Relaxed crystal structures

Li4Zr3O8 (P2/c), relaxed in r2SCAN:
{"group": "P2/c", "cell": {"a": 5.362, "b": 6.152, "c": 10.045, "beta": 101.52}, "sites": [["Li", "2e", 0, 0.1145, 0.25], ["Li", "2f", 0.5, 0.8329, 0.25], ["Li", "4g", 0.2631, 0.37, 0.4969], ["Zr", "2e", 0, 0.5986, 0.25], ["Zr", "4g", 0.2685, 0.1389, 0.0246], ["O", "4g", 0.1048, 0.3716, 0.1267], ["O", "4g", 0.1143, 0.1298, 0.6216], ["O", "4g", 0.3458, 0.3601, 0.8847], ["O", "4g", 0.3676, 0.1, 0.3881]]}

NaZr2(PO4)3 (R-3c), relaxed in r2SCAN:
{"group": "R-3c", "cell": {"a": 8.857, "c": 22.665}, "sites": [["Na", "6b", 0, 0, 0], ["Zr", "12c", 0, 0, 0.1447], ["P", "18e", 0.2917, 0, 0.25], ["O", "36f", 0.1868, -0.0117, 0.1947], ["O", "36f", 0.1934, 0.1703, 0.0855]]}
